Relaxed structures from a DFT study of the reaction O-SiH2(NHtBu)* + H2O + H2O → O-SiH2(OH)* + tBuNH2 + H2O (co-reactant's ligand exchange; following O-H* + SiH2(NHtBu)2 → O-SiH2(NHtBu)* + tBuNH2; the grafted Si is bonded to one O of the surface) on α-cristobalite SiO2(101) with 4.9 single silanols per nm²

They can include metastable forms and reference structures, such as a clean host or a free molecule. Learned potentials proposed many of the starting structures, and made any amorphous part.

A slab (C4H31NO66Si33), relaxed in r2SCAN+rVV10 with the first 40 atoms held:
135
Lattice="12.8567 0 0 -2.0524 12.6918 0 0 0 25" pbc="T T F"
H 7.08 2.814 6
H 3.353 5.987 6
H -0.375 9.16 6
H 8.755 12.333 6
H 1.73 0.184 6.474
H 10.859 3.357 6.474
H 7.132 6.53 6.474
H 3.405 9.703 6.474
O 5.86 1.102 7.332
O 2.133 4.275 7.332
O 11.262 7.448 7.332
O 7.535 10.621 7.332
Si 6.589 2.542 7.355
Si 2.862 5.715 7.355
Si -0.866 8.888 7.355
Si 8.264 12.061 7.355
Si 2.254 0.295 7.843
O 9.267 0.518 7.774
Si 11.383 3.467 7.843
O 5.539 3.691 7.774
Si 7.656 6.64 7.843
O 1.812 6.864 7.774
Si 3.929 9.813 7.843
O 10.941 10.037 7.774
O 0 2.816 7.898
O 9.129 5.989 7.898
O 5.402 9.162 7.898
O 1.675 12.335 7.898
Si 5.232 0.017 8.345
O 2.383 1.84 8.29
Si 1.505 3.19 8.345
O 11.512 5.013 8.29
Si 10.634 6.363 8.345
O 7.785 8.186 8.29
Si 6.907 9.536 8.345
O 4.058 11.358 8.29
O 7.806 2.577 8.414
O 4.078 5.75 8.414
O 0.351 8.923 8.414
O 9.481 12.096 8.414
Si 9.106 1.721 8.845
Si 5.381 4.893 8.848
Si 10.775 11.237 8.85
O 10.409 2.675 8.863
O 6.679 5.852 8.862
Si 1.649 8.064 8.851
O 2.952 9.02 8.865
O -0.773 12.187 8.867
O 5.226 0.616 9.85
O 1.548 3.813 9.831
O 10.688 7.02 9.815
O 6.923 10.174 9.828
O 8.905 1.153 10.34
O 5.219 4.307 10.343
O 1.46 7.474 10.344
O 10.527 10.661 10.337
O 9.267 5.318 11.192
Si 4.623 0.405 11.335
O 0.171 2.116 11.286
Si 0.929 3.545 11.293
Si 10.034 6.741 11.255
O 5.467 8.554 11.284
Si 6.29 9.948 11.291
O 1.766 11.692 11.381
O -0.122 4.729 11.627
O 8.995 7.921 11.61
O 3.633 1.63 11.701
O 5.311 11.172 11.661
Si 9.467 1.36 11.842
Si 5.743 4.548 11.856
Si 1.959 7.657 11.872
Si 11.073 10.807 11.852
O 10.925 0.697 11.995
O -0.316 10.152 11.952
O 7.21 3.917 12.092
O 3.433 7.034 12.087
O 9.616 2.923 12.227
O 5.869 6.122 12.192
Si 8.758 4.285 12.336
O 2.078 9.217 12.273
O -1.627 12.356 12.289
O 5.822 0.433 12.421
Si 12.455 1.054 12.371
O 2.097 3.606 12.407
O 11.193 6.74 12.384
Si 4.966 7.449 12.358
O 7.472 9.925 12.393
Si 1.184 10.563 12.389
O 8.431 0.629 12.837
Si 3.448 2.801 12.813
O 4.7 3.818 12.841
Si -0.35 5.869 12.75
O 0.924 6.862 12.832
Si 8.773 9.043 12.757
O 10.059 10.02 12.841
Si 5.119 12.317 12.788
O 8.972 4.981 13.798
O -0.243 1.7 13.85
O 5.097 8.043 13.873
O 1.218 11.091 13.921
H 9.876 4.94 14.142
O -0.695 5.165 14.182
H 5.996 8.211 14.185
O 8.426 8.317 14.173
O 4.983 11.639 14.24
O 3.326 2.213 14.313
H -0.328 4.285 14.327
H 8.717 7.404 14.275
H 0.32 1.177 14.456
H 2.654 1.509 14.47
H 1.956 10.678 14.503
H 3.665 9.405 14.795
H 0.115 12.201 14.769
O 1.688 0.264 15.175
H 2.09 7.611 15.266
H 0.793 8.808 15.371
N 3.178 10.06 15.409
Si 4.155 11.489 15.632
C 1.576 8.302 15.938
H 3.27 12.652 15.85
H 2.128 0.459 16.024
H 3.641 1.955 16.27
C 2.559 9.305 16.535
H 1.103 7.713 16.727
H 4.176 7.872 16.674
H 5.128 11.38 16.745
H 1.065 10.843 16.867
O 3.331 1.466 17.049
C 3.633 8.557 17.328
C 1.825 10.299 17.43
H 3.002 2.137 17.653
H 4.35 9.247 17.775
H 2.51 11.029 17.872
H 3.177 7.973 18.13
H 1.332 9.772 18.248

A slab (C4H31NO66Si33), relaxed in r2SCAN+rVV10 with the first 40 atoms held:
135
Lattice="12.8567 0 0 -2.0524 12.6918 0 0 0 25" pbc="T T F"
H 7.08 2.814 6
H 3.353 5.987 6
H -0.375 9.16 6
H 8.755 12.333 6
H 1.73 0.184 6.474
H 10.859 3.357 6.474
H 7.132 6.53 6.474
H 3.405 9.703 6.474
O 5.86 1.102 7.332
O 2.133 4.275 7.332
O 11.262 7.448 7.332
O 7.535 10.621 7.332
Si 6.589 2.542 7.355
Si 2.862 5.715 7.355
Si -0.866 8.888 7.355
Si 8.264 12.061 7.355
Si 2.254 0.295 7.843
O 9.267 0.518 7.774
Si 11.383 3.467 7.843
O 5.539 3.691 7.774
Si 7.656 6.64 7.843
O 1.812 6.864 7.774
Si 3.929 9.813 7.843
O 10.941 10.037 7.774
O 0 2.816 7.898
O 9.129 5.989 7.898
O 5.402 9.162 7.898
O 1.675 12.335 7.898
Si 5.232 0.017 8.345
O 2.383 1.84 8.29
Si 1.505 3.19 8.345
O 11.512 5.013 8.29
Si 10.634 6.363 8.345
O 7.785 8.186 8.29
Si 6.907 9.536 8.345
O 4.058 11.358 8.29
O 7.806 2.577 8.414
O 4.078 5.75 8.414
O 0.351 8.923 8.414
O 9.481 12.096 8.414
Si 9.106 1.722 8.845
Si 5.381 4.893 8.847
Si 10.775 11.237 8.85
O 10.409 2.675 8.863
O 6.679 5.852 8.862
Si 1.649 8.064 8.851
O 2.952 9.02 8.865
O -0.773 12.187 8.867
O 5.225 0.616 9.85
O 1.549 3.813 9.831
O 10.689 7.02 9.815
O 6.923 10.173 9.829
O 8.906 1.154 10.34
O 5.219 4.308 10.343
O 1.459 7.474 10.344
O 10.527 10.662 10.337
O 9.266 5.319 11.191
Si 4.621 0.405 11.335
O 0.17 2.117 11.284
Si 0.928 3.546 11.292
Si 10.034 6.741 11.254
O 5.464 8.554 11.284
Si 6.288 9.948 11.291
O 1.765 11.692 11.381
O -0.123 4.73 11.624
O 8.996 7.922 11.608
O 3.632 1.63 11.7
O 5.311 11.173 11.661
Si 9.466 1.362 11.843
Si 5.742 4.549 11.856
Si 1.956 7.657 11.873
Si 11.071 10.809 11.852
O 10.924 0.699 11.999
O -0.318 10.153 11.953
O 7.209 3.919 12.093
O 3.431 7.034 12.089
O 9.614 2.924 12.228
O 5.867 6.123 12.193
Si 8.757 4.287 12.337
O 2.075 9.216 12.275
O -1.628 12.358 12.289
O 5.821 0.433 12.421
Si 12.454 1.056 12.372
O 2.095 3.607 12.407
O 11.192 6.741 12.384
Si 4.964 7.449 12.358
O 7.469 9.922 12.395
Si 1.182 10.563 12.389
Si -0.352 5.868 12.75
O 8.429 0.631 12.838
Si 3.447 2.801 12.812
O 4.699 3.818 12.841
O 0.922 6.861 12.833
Si 8.773 9.042 12.757
O 10.056 10.023 12.84
Si 5.117 12.318 12.789
O -0.239 1.705 13.849
O 8.972 4.985 13.798
O 5.094 8.044 13.873
O 1.216 11.092 13.92
H 9.876 4.944 14.142
O -0.696 5.16 14.179
H 5.993 8.211 14.186
O 8.43 8.314 14.172
O 4.981 11.639 14.24
O 3.324 2.212 14.311
H -0.337 4.275 14.318
H 8.717 7.398 14.269
H 0.323 1.181 14.454
H 2.654 1.506 14.467
H 1.954 10.68 14.501
H 3.667 9.403 14.804
H 0.113 12.201 14.771
O 1.685 0.265 15.173
H 2.088 7.613 15.282
H 0.791 8.812 15.378
N 3.179 10.062 15.415
Si 4.153 11.492 15.633
C 1.572 8.308 15.949
H 3.267 12.654 15.851
H 2.122 0.465 16.023
H 3.614 1.971 16.272
C 2.556 9.313 16.543
H 1.097 7.724 16.74
H 4.168 7.877 16.694
H 5.129 11.388 16.745
H 1.062 10.855 16.864
O 3.299 1.487 17.053
C 3.626 8.568 17.343
C 1.822 10.313 17.431
H 2.945 2.162 17.638
H 4.343 9.259 17.787
H 2.507 11.045 17.869
H 3.167 7.99 18.148
H 1.327 9.793 18.252

A slab (C4H31NO66Si33), relaxed in r2SCAN+rVV10 with the first 40 atoms held:
135
Lattice="12.8567 0 0 -2.0524 12.6918 0 0 0 25" pbc="T T F"
H 7.08 2.814 6
H 3.353 5.987 6
H -0.375 9.16 6
H 8.755 12.333 6
H 1.73 0.184 6.474
H 10.859 3.357 6.474
H 7.132 6.53 6.474
H 3.405 9.703 6.474
O 5.86 1.102 7.332
O 2.133 4.275 7.332
O 11.262 7.448 7.332
O 7.535 10.621 7.332
Si 6.589 2.542 7.355
Si 2.862 5.715 7.355
Si -0.866 8.888 7.355
Si 8.264 12.061 7.355
Si 2.254 0.295 7.843
O 9.267 0.518 7.774
Si 11.383 3.467 7.843
O 5.539 3.691 7.774
Si 7.656 6.64 7.843
O 1.812 6.864 7.774
Si 3.929 9.813 7.843
O 10.941 10.037 7.774
O 0 2.816 7.898
O 9.129 5.989 7.898
O 5.402 9.162 7.898
O 1.675 12.335 7.898
Si 5.232 0.017 8.345
O 2.383 1.84 8.29
Si 1.505 3.19 8.345
O 11.512 5.013 8.29
Si 10.634 6.363 8.345
O 7.785 8.186 8.29
Si 6.907 9.536 8.345
O 4.058 11.358 8.29
O 7.806 2.577 8.414
O 4.078 5.75 8.414
O 0.351 8.923 8.414
O 9.481 12.096 8.414
Si 9.106 1.722 8.845
Si 5.381 4.893 8.847
Si 10.775 11.237 8.849
O 10.409 2.675 8.863
O 6.679 5.852 8.862
Si 1.649 8.064 8.851
O 2.952 9.02 8.865
O -0.773 12.187 8.867
O 5.224 0.616 9.85
O 1.549 3.813 9.831
O 10.689 7.02 9.815
O 6.922 10.173 9.828
O 8.907 1.153 10.34
O 5.22 4.307 10.342
O 1.461 7.472 10.343
O 10.526 10.661 10.336
O 9.267 5.322 11.194
Si 4.62 0.409 11.335
O 0.168 2.121 11.286
Si 0.928 3.549 11.292
Si 10.034 6.744 11.256
O 5.461 8.559 11.286
Si 6.287 9.951 11.291
O 1.762 11.697 11.385
O -0.122 4.735 11.623
O 8.996 7.925 11.609
O 3.632 1.635 11.7
O 5.311 11.178 11.659
Si 9.467 1.363 11.843
Si 5.743 4.55 11.855
Si 1.958 7.657 11.872
Si 11.071 10.81 11.851
O 10.924 0.699 12
O -0.318 10.153 11.951
O 7.21 3.92 12.094
O 3.432 7.034 12.09
O 9.616 2.926 12.225
O 5.87 6.126 12.187
Si 8.758 4.287 12.338
O 2.078 9.219 12.267
O -1.626 12.36 12.285
O 5.821 0.437 12.42
Si 12.455 1.057 12.372
O 2.095 3.61 12.407
O 11.193 6.745 12.386
Si 4.965 7.451 12.358
O 7.468 9.927 12.393
Si 1.181 10.563 12.388
Si -0.351 5.872 12.75
O 8.429 0.634 12.838
Si 3.447 2.806 12.813
O 4.699 3.823 12.841
O 0.923 6.866 12.833
Si 8.771 9.047 12.756
O 10.055 10.027 12.839
Si 5.117 12.321 12.788
O 8.974 4.982 13.8
O -0.238 1.703 13.85
O 5.099 8.04 13.875
O 1.214 11.081 13.923
H 9.878 4.942 14.143
O -0.696 5.163 14.178
H 5.999 8.206 14.186
O 8.426 8.32 14.172
O 4.98 11.642 14.239
O 3.326 2.217 14.312
H -0.328 4.283 14.322
H 8.721 7.408 14.275
H 0.323 1.178 14.456
H 2.657 1.51 14.469
H 1.954 10.667 14.5
H 3.683 9.402 14.809
H 0.117 12.2 14.772
O 1.693 0.266 15.175
H 2.207 7.556 15.315
H 0.863 8.706 15.32
N 3.184 10.059 15.413
Si 4.138 11.504 15.624
H 3.236 12.659 15.815
C 1.638 8.25 15.939
H 2.132 0.463 16.024
H 3.629 1.973 16.276
C 2.559 9.31 16.539
H 1.152 7.673 16.728
H 5.1 11.428 16.75
H 4.225 7.947 16.775
H 0.984 10.784 16.781
O 3.321 1.478 17.052
C 3.631 8.627 17.39
C 1.756 10.298 17.381
H 2.983 2.144 17.657
H 4.303 9.358 17.845
H 2.393 11.077 17.811
H 3.17 8.046 18.192
H 1.268 9.778 18.207

A slab (C4H31NO66Si33), relaxed in r2SCAN+rVV10 with the first 40 atoms held:
135
Lattice="12.8567 0 0 -2.0524 12.6918 0 0 0 25" pbc="T T F"
H 7.08 2.814 6
H 3.353 5.987 6
H -0.375 9.16 6
H 8.755 12.333 6
H 1.73 0.184 6.474
H 10.859 3.357 6.474
H 7.132 6.53 6.474
H 3.405 9.703 6.474
O 5.86 1.102 7.332
O 2.133 4.275 7.332
O 11.262 7.448 7.332
O 7.535 10.621 7.332
Si 6.589 2.542 7.355
Si 2.862 5.715 7.355
Si -0.866 8.888 7.355
Si 8.264 12.061 7.355
Si 2.254 0.294 7.843
O 9.266 0.518 7.774
Si 11.383 3.467 7.843
O 5.539 3.691 7.774
Si 7.656 6.64 7.843
O 1.812 6.864 7.774
Si 3.929 9.813 7.843
O 10.942 10.037 7.774
O 0 2.816 7.898
O 9.129 5.989 7.898
O 5.402 9.162 7.898
O 1.675 12.335 7.898
Si 5.232 0.017 8.345
O 2.383 1.84 8.29
Si 1.505 3.19 8.345
O 11.512 5.013 8.29
Si 10.634 6.363 8.345
O 7.785 8.186 8.29
Si 6.907 9.536 8.345
O 4.058 11.358 8.29
O 7.806 2.577 8.414
O 4.078 5.75 8.414
O 0.351 8.923 8.414
O 9.48 12.096 8.414
Si 9.109 1.721 8.846
Si 10.78 11.24 8.847
O 10.406 2.68 8.862
Si 5.376 4.891 8.852
O 6.679 5.846 8.866
Si 1.646 8.065 8.85
O 2.955 9.014 8.866
O -0.773 12.192 8.863
O 5.286 0.64 9.832
O 1.557 3.847 9.816
O 10.643 6.999 9.83
O 6.903 10.137 9.846
O 8.951 1.135 10.341
O 5.18 4.301 10.345
O 1.407 7.495 10.341
O 10.569 10.672 10.341
O 0.133 2.147 11.194
Si 4.653 0.365 11.288
Si 0.903 3.567 11.257
O 9.191 5.386 11.302
Si 10.014 6.783 11.296
Si 6.309 9.923 11.333
O 1.849 11.626 11.258
O 5.507 8.517 11.386
O 3.606 1.552 11.617
O -0.133 4.748 11.614
O 9.032 8.004 11.667
O 5.315 11.147 11.69
Si -1.716 10.878 11.841
Si 9.471 1.374 11.855
Si 5.677 4.476 11.875
Si 1.947 7.648 11.857
O 3.418 6.999 11.968
O -0.258 10.213 11.975
O 10.936 0.746 12.1
O 7.154 3.854 12.08
O 9.593 2.949 12.196
O -1.566 12.442 12.22
Si 12.486 1.111 12.339
O 5.802 6.035 12.28
O 2.094 9.195 12.303
O 5.812 0.418 12.418
O 2.065 3.563 12.383
Si 8.684 4.27 12.357
O 11.201 6.758 12.392
Si 4.924 7.391 12.396
O 7.511 9.966 12.41
Si 1.265 10.587 12.366
O 8.417 0.644 12.828
Si 3.373 2.683 12.75
O 4.648 3.678 12.838
Si -0.355 5.875 12.757
O 0.934 6.849 12.837
Si 8.852 9.153 12.802
Si 5.118 12.311 12.796
O 10.118 10.15 12.851
O -0.149 1.802 13.801
O 1.398 11.259 13.829
O 8.8 4.853 13.884
O 4.975 7.932 13.925
H 0.757 1.763 14.14
O 3.019 1.963 14.169
H 9.696 5.017 14.207
O -0.702 5.159 14.177
H 3.363 1.07 14.3
H -0.392 4.254 14.295
O 8.729 8.521 14.286
O 4.995 11.671 14.263
H 8.023 7.855 14.436
H 5.619 7.466 14.497
H 2.035 10.781 14.452
H 3.704 9.379 14.825
H 7.481 5.871 14.859
O 7.009 6.644 15.211
H 2.049 7.66 15.211
H 0.791 8.901 15.31
N 3.231 10.048 15.437
Si 4.235 11.442 15.68
C 1.541 8.353 15.885
H 3.382 12.608 16.01
H 7.447 6.895 16.05
H 8.909 8.434 16.232
C 2.544 9.307 16.529
H 1.028 7.764 16.647
H 4.087 7.796 16.705
H 5.269 11.284 16.733
H 1.126 10.92 16.831
O 8.614 7.923 17.003
C 3.559 8.504 17.347
C 1.82 10.314 17.417
H 8.357 8.572 17.663
H 4.295 9.162 17.814
H 2.524 10.984 17.92
H 3.057 7.938 18.135
H 1.255 9.792 18.19

A slab (C4H27NO64Si33), relaxed in r2SCAN+rVV10 with the first 40 atoms held:
129
Lattice="12.8567 0 0 -2.0524 12.6918 0 0 0 25" pbc="T T F"
H 7.08 2.814 6
H 3.353 5.987 6
H -0.375 9.16 6
H 8.755 12.333 6
H 1.73 0.184 6.474
H 10.859 3.357 6.474
H 7.132 6.53 6.474
H 3.405 9.703 6.474
O 5.86 1.102 7.332
O 2.133 4.275 7.332
O 11.262 7.448 7.332
O 7.535 10.621 7.332
Si 6.589 2.542 7.355
Si 2.862 5.715 7.355
Si -0.866 8.888 7.355
Si 8.264 12.061 7.355
Si 2.254 0.294 7.843
O 9.266 0.518 7.774
Si 11.383 3.467 7.843
O 5.539 3.691 7.774
Si 7.656 6.64 7.843
O 1.812 6.864 7.774
Si 3.929 9.813 7.843
O 10.942 10.037 7.774
O 0 2.816 7.898
O 9.129 5.989 7.898
O 5.402 9.162 7.898
O 1.675 12.335 7.898
Si 5.232 0.017 8.345
O 2.383 1.84 8.29
Si 1.505 3.19 8.345
O 11.512 5.013 8.29
Si 10.634 6.363 8.345
O 7.785 8.186 8.29
Si 6.907 9.536 8.345
O 4.058 11.358 8.29
O 7.806 2.577 8.414
O 4.078 5.75 8.414
O 0.351 8.923 8.414
O 9.48 12.096 8.414
Si 9.107 1.721 8.849
Si 1.65 8.067 8.848
Si 10.777 11.238 8.847
O 10.408 2.677 8.864
Si 5.374 4.891 8.852
O 6.679 5.844 8.866
O 2.956 9.018 8.865
O -0.774 12.189 8.865
O 5.293 0.641 9.83
O 1.521 3.829 9.828
O 10.672 6.988 9.832
O 6.927 10.148 9.842
O 8.927 1.15 10.347
O 5.148 4.316 10.344
O 1.448 7.503 10.346
O 10.55 10.656 10.336
O 1.806 11.632 11.211
Si 4.641 0.354 11.275
O 0.14 2.132 11.262
Si 0.903 3.559 11.293
O 9.215 5.323 11.253
Si 10.034 6.718 11.283
O 5.546 8.451 11.299
Si 6.308 9.881 11.306
O 3.612 1.55 11.613
O 9.015 7.924 11.636
O -0.124 4.744 11.677
O 5.296 11.077 11.687
Si -1.741 10.842 11.84
Si 9.444 1.345 11.869
Si 5.68 4.459 11.866
Si 1.964 7.685 11.867
O 7.157 3.828 11.995
O 3.428 7.028 12.046
O -0.277 10.185 11.965
O 10.91 0.707 12.07
O -1.61 12.397 12.243
O 9.557 2.904 12.281
Si 8.676 4.252 12.348
O 5.81 6.016 12.299
O 2.104 9.237 12.3
Si 1.239 10.609 12.339
O 5.795 0.355 12.411
Si 12.451 1.077 12.37
O 2.092 3.561 12.387
O 11.189 6.711 12.409
Si 4.959 7.388 12.374
O 7.485 9.876 12.42
O 8.401 0.568 12.821
Si 3.388 2.671 12.76
O 4.67 3.658 12.842
Si -0.321 5.896 12.805
O 0.931 6.914 12.835
Si 8.837 9.066 12.763
O 10.103 10.062 12.841
Si 5.096 12.246 12.79
O 8.861 4.853 13.846
O 1.351 11.326 13.783
O -0.271 1.708 13.858
O 5.029 8.023 13.877
H 8.606 5.766 14.013
H 3.305 1.005 14.24
H 0.622 1.865 14.19
O 3.059 1.937 14.173
H 5.901 8.232 14.228
O 8.606 8.327 14.206
O 4.966 11.584 14.249
O -0.433 5.292 14.301
H 1.956 10.856 14.443
H 11.758 4.616 14.453
H 3.491 9.396 14.789
H 9.223 8.533 14.91
H 1.494 7.934 15.182
N 3.096 10.081 15.434
H 0.484 9.352 15.508
Si 4.224 11.381 15.681
C 1.187 8.643 15.953
H 3.479 12.601 16.065
H 3.683 7.629 16.448
C 2.396 9.37 16.541
H 0.667 8.081 16.731
H 5.272 11.095 16.692
H 1.3 11.157 17.101
C 3.34 8.355 17.188
H 4.215 8.851 17.615
C 1.937 10.402 17.566
H 2.831 7.81 17.986
H 2.787 10.908 18.037
H 1.369 9.913 18.358

A slab (H18O65Si33), relaxed in r2SCAN+rVV10 with the first 40 atoms held:
116
Lattice="12.8567 0 0 -2.0524 12.6918 0 0 0 25" pbc="T T F"
H 7.08 2.814 6
H 3.353 5.987 6
H -0.375 9.16 6
H 8.755 12.333 6
H 1.73 0.184 6.474
H 10.859 3.357 6.474
H 7.132 6.53 6.474
H 3.405 9.703 6.474
O 5.86 1.102 7.332
O 2.133 4.275 7.332
O 11.262 7.448 7.332
O 7.535 10.621 7.332
Si 6.589 2.542 7.355
Si 2.862 5.715 7.355
Si -0.866 8.888 7.355
Si 8.264 12.061 7.355
Si 2.254 0.295 7.843
O 9.267 0.518 7.774
Si 11.383 3.467 7.843
O 5.539 3.691 7.774
Si 7.656 6.64 7.843
O 1.812 6.864 7.774
Si 3.929 9.813 7.843
O 10.941 10.037 7.774
O 0 2.816 7.898
O 9.129 5.989 7.898
O 5.402 9.162 7.898
O 1.675 12.335 7.898
Si 5.232 0.017 8.345
O 2.383 1.84 8.29
Si 1.505 3.19 8.345
O 11.512 5.013 8.29
Si 10.634 6.363 8.345
O 7.785 8.186 8.29
Si 6.907 9.536 8.345
O 4.058 11.358 8.29
O 7.806 2.577 8.414
O 4.078 5.75 8.414
O 0.351 8.923 8.414
O 9.481 12.096 8.414
Si 9.109 1.723 8.846
O 10.408 2.68 8.862
Si 5.377 4.891 8.854
O 6.678 5.849 8.864
Si 1.648 8.065 8.852
O 2.953 9.017 8.866
Si 10.777 11.237 8.853
O -0.773 12.189 8.865
O 5.264 0.624 9.84
O 1.541 3.835 9.821
O 10.672 7.014 9.817
O 6.897 10.161 9.836
O 8.943 1.152 10.344
O 1.436 7.489 10.347
O 10.546 10.673 10.348
O 5.192 4.312 10.351
O 0.14 2.123 11.223
O 9.177 5.363 11.197
Si 4.611 0.381 11.294
Si 0.885 3.561 11.263
Si 9.989 6.763 11.25
O 5.466 8.536 11.325
Si 6.268 9.947 11.305
O 1.76 11.665 11.289
O 3.596 1.599 11.61
O -0.162 4.741 11.603
O 8.983 7.974 11.588
O 5.278 11.168 11.675
Si 9.44 1.399 11.864
Si 5.674 4.512 11.886
Si 1.911 7.665 11.882
Si 11.065 10.844 11.873
O -0.322 10.203 12.018
O 10.9 0.769 12.122
O 7.153 3.912 12.123
O 3.386 7.044 12.091
O 9.568 2.97 12.217
Si 8.695 4.32 12.345
O 5.781 6.082 12.259
O 2.04 9.219 12.306
O -1.652 12.401 12.284
O 5.764 0.412 12.43
Si 12.454 1.107 12.372
O 2.048 3.596 12.387
O 11.143 6.74 12.383
Si 4.918 7.437 12.382
O 7.453 9.956 12.403
Si 1.199 10.602 12.382
Si -0.4 5.868 12.744
O 8.371 0.669 12.819
Si 3.363 2.724 12.752
O 4.634 3.721 12.84
O 0.874 6.863 12.831
Si 8.759 9.075 12.758
O 10.039 10.06 12.848
Si 5.084 12.325 12.796
O -0.177 1.815 13.824
O 8.917 5.016 13.804
O 5.024 8.041 13.901
O 1.351 11.262 13.854
H 0.725 1.768 14.173
O 3.008 2.002 14.169
H 9.817 4.963 14.156
O -0.752 5.144 14.159
O 8.414 8.328 14.161
H 3.377 1.125 14.325
H -0.416 4.249 14.291
H 8.728 7.423 14.27
H 5.915 8.146 14.259
O 4.985 11.695 14.264
H 1.898 10.734 14.471
H 3.609 9.087 14.8
O 3.281 9.873 15.269
Si 4.472 10.954 15.611
H 5.632 10.266 16.214
H 3.856 11.945 16.513

A slab (H18O65Si33), relaxed in r2SCAN+rVV10 with the first 40 atoms held:
116
Lattice="12.8567 0 0 -2.0524 12.6918 0 0 0 25" pbc="T T F"
H 7.08 2.814 6
H 3.353 5.987 6
H -0.375 9.16 6
H 8.755 12.333 6
H 1.73 0.184 6.474
H 10.859 3.357 6.474
H 7.132 6.53 6.474
H 3.405 9.703 6.474
O 5.86 1.102 7.332
O 2.133 4.275 7.332
O 11.262 7.448 7.332
O 7.535 10.621 7.332
Si 6.589 2.542 7.355
Si 2.862 5.715 7.355
Si -0.866 8.888 7.355
Si 8.264 12.061 7.355
Si 2.254 0.295 7.843
O 9.267 0.518 7.774
Si 11.383 3.467 7.843
O 5.539 3.691 7.774
Si 7.656 6.64 7.843
O 1.812 6.864 7.774
Si 3.929 9.813 7.843
O 10.941 10.037 7.774
O 0 2.816 7.898
O 9.129 5.989 7.898
O 5.402 9.162 7.898
O 1.675 12.335 7.898
Si 5.232 0.017 8.345
O 2.383 1.84 8.29
Si 1.505 3.19 8.345
O 11.512 5.013 8.29
Si 10.634 6.363 8.345
O 7.785 8.186 8.29
Si 6.907 9.536 8.345
O 4.058 11.358 8.29
O 7.806 2.577 8.414
O 4.078 5.75 8.414
O 0.351 8.923 8.414
O 9.481 12.096 8.414
Si 9.109 1.722 8.849
Si 1.643 8.064 8.849
Si 10.779 11.239 8.846
O 10.409 2.679 8.861
Si 5.377 4.892 8.858
O 6.679 5.849 8.863
O 2.953 9.013 8.868
O -0.772 12.19 8.865
O 5.279 0.624 9.842
O 1.551 3.84 9.818
O 10.666 7.022 9.817
O 6.906 10.127 9.849
O 1.372 7.492 10.332
O 10.559 10.666 10.34
O 8.952 1.152 10.35
O 5.201 4.317 10.358
O 0.167 2.111 11.207
O 9.224 5.344 11.208
Si 4.658 0.364 11.306
Si 0.908 3.549 11.261
Si 10.023 6.748 11.264
Si 6.313 9.926 11.335
O 1.84 11.629 11.293
O 5.534 8.52 11.447
O 3.618 1.553 11.643
O -0.148 4.713 11.619
O 9.008 7.944 11.649
O 5.324 11.156 11.674
Si 1.941 7.614 11.84
Si -1.728 10.845 11.843
Si 9.471 1.387 11.867
Si 5.692 4.512 11.893
O 3.41 6.963 11.876
O -0.265 10.185 11.962
O 10.936 0.753 12.105
O 7.176 3.907 12.105
O 9.59 2.953 12.237
O 5.785 6.065 12.31
O 2.079 9.162 12.299
Si 1.26 10.55 12.348
O -1.592 12.4 12.255
O 5.813 0.396 12.441
Si 12.491 1.092 12.354
O 2.075 3.573 12.379
Si 8.715 4.306 12.351
O 11.196 6.741 12.376
Si 4.871 7.399 12.425
O 7.536 9.992 12.401
O 8.421 0.641 12.834
Si 3.387 2.707 12.758
O 4.668 3.685 12.839
Si -0.362 5.853 12.75
O 0.933 6.818 12.829
Si 8.836 9.103 12.759
O 10.122 10.069 12.843
Si 5.127 12.301 12.802
O -0.141 1.786 13.813
O 8.922 5.008 13.81
O 1.391 11.246 13.817
O 4.685 7.898 13.933
H 0.766 1.754 14.15
O 3.015 2.015 14.188
H 9.823 4.976 14.16
O -0.735 5.152 14.172
O 8.57 8.445 14.233
H -0.383 4.27 14.332
H 8.619 7.484 14.306
O 5.005 11.638 14.267
H 3.458 1.186 14.399
H 5.295 8.474 14.435
H 1.612 10.675 14.556
H 7.175 9.239 15.056
O 6.291 9.532 15.348
Si 5.937 11.125 15.51
H 7.189 11.912 15.559
H 5.116 11.266 16.725
